Relaxed structures from a DFT study of the aqueous cleavage of the Si-O bond of SiH-O at a corner of the cage Si4O6, whose other corners bear H (a cluster model of hydrogen silsesquioxane) by HF with H3O⁺; 3 further explicit waters, its parts already together

They can include metastable forms and fragments. Learned potentials proposed many of the starting structures.

The reactants' complex (1 F, 14 H, 10 O and 4 Si atoms, charge +1, singlet), relaxed in B3LYP-D4 in a continuum of water:
29
pbc="F F F"
O 2.656 -0.917 -2.285
Si 3.62 -0.995 -0.937
O 3.336 0.441 -0.152
Si 1.784 0.845 0.238
O 0.944 0.769 -1.206
Si 1.035 -0.65 -2.092
O 0.528 -1.818 -1.034
Si 1.307 -1.972 0.421
O 2.908 -2.141 0.029
O 1.203 -0.452 1.105
F -2.887 -0.114 -1.489
O -1.522 2.017 -1.205
O -2.536 -1.435 0.443
O -1.738 2.56 1.206
O -1.316 0.1 2.273
H 5.024 -1.247 -1.223
H 1.637 2.119 0.922
H 0.278 -0.595 -3.333
H 0.781 -3.026 1.272
H -2.742 -0.717 -0.605
H -2.105 1.204 -1.351
H -1.614 2.284 -0.169
H -0.593 1.697 -1.322
H -2.13 -0.884 1.171
H -3.376 -1.776 0.792
H -1.57 1.707 1.686
H -1.043 3.173 1.497
H -0.372 -0.117 2.135
H -1.496 -0.058 3.214

The products' complex (1 F, 14 H, 10 O and 4 Si atoms, charge +1, singlet), relaxed in B3LYP-D4 in a continuum of water:
29
pbc="F F F"
O 2.907 0.974 -0.764
Si 1.295 1.306 -0.886
O 0.738 1.341 0.662
Si 1.339 0.598 2.032
O 2.621 -0.302 1.496
Si 3.346 -0.412 0.032
O 2.609 -1.615 -0.832
Si 1.257 -1.556 -1.742
O 0.658 -0.029 -1.644
O 0.196 -0.306 2.725
F 0.166 -2.535 -1.071
O -2.884 0.088 0.057
O -1.457 -1.796 1.187
O -2.162 0.056 -2.403
O -1.95 2.3 0.929
H 0.983 2.526 -1.615
H 1.797 1.595 2.997
H 4.785 -0.614 0.116
H 1.458 -2 -3.115
H -0.394 -0.894 2.186
H -2.366 -0.659 0.502
H -2.543 0.978 0.448
H -2.63 0.084 -0.94
H -1.963 -2.477 1.66
H -0.963 -2.266 0.492
H -2.485 0.81 -2.922
H -1.192 0.161 -2.364
H -0.986 2.135 0.93
H -2.18 2.508 1.849

An intermediate (1 F, 14 H, 10 O and 4 Si atoms, charge +1, singlet), relaxed in B3LYP-D4 in a continuum of water:
29
pbc="F F F"
O 2.83 1.486 -2.113
Si 2.594 0.156 -1.161
O 1.914 0.763 0.247
Si 0.55 1.712 0.121
O 0.948 2.902 -0.946
Si 1.459 2.377 -2.45
O 0.341 1.309 -2.937
Si -0.173 -0.151 -2.064
O 1.402 -0.733 -1.842
O -0.571 0.748 -0.629
F -0.82 -1.591 -1.258
O -2.892 0.381 0.389
O -2.538 -1.202 2.371
O 1.608 -1.263 2.197
O -0.447 -2.303 1.163
H 3.817 -0.591 -0.897
H 0.083 2.203 1.412
H 1.731 3.489 -3.354
H -1.084 -0.488 -3.165
H -0.547 -2.011 0.203
H -3.264 1.241 0.661
H -1.958 0.541 -0.011
H -2.797 -0.217 1.219
H -2.336 -0.763 3.216
H -3.285 -1.799 2.553
H 2.372 -1.86 2.224
H 1.872 -0.518 1.616
H 0.422 -1.887 1.567
H -1.23 -1.933 1.668
